Relaxed crystal structures

Pb3Sn (P-4m2), relaxed in r2SCAN:
{"group": "P-4m2", "cell": {"a": 4.839, "c": 6.887}, "sites": [["Sn", "1a", 0, 0, 0], ["Pb", "1c", 0.5, 0.5, 0.5], ["Pb", "2g", 0, 0.5, 0.2433]]}

PbGe3 (P-4m2), relaxed in r2SCAN:
{"group": "P-4m2", "cell": {"a": 4.224, "c": 6.081}, "sites": [["Pb", "1a", 0, 0, 0], ["Ge", "1c", 0.5, 0.5, 0.5], ["Ge", "2g", 0, 0.5, 0.2752]]}

PbSi3 (P-4m2), relaxed in r2SCAN:
{"group": "P-4m2", "cell": {"a": 4.071, "c": 5.877}, "sites": [["Pb", "1a", 0, 0, 0], ["Si", "1c", 0.5, 0.5, 0.5], ["Si", "2g", 0, 0.5, 0.2819]]}

SnSi3 (P-4m2), relaxed in r2SCAN:
{"group": "P-4m2", "cell": {"a": 4.035, "c": 5.754}, "sites": [["Sn", "1a", 0, 0, 0], ["Si", "1c", 0.5, 0.5, 0.5], ["Si", "2g", 0, 0.5, 0.2746]]}
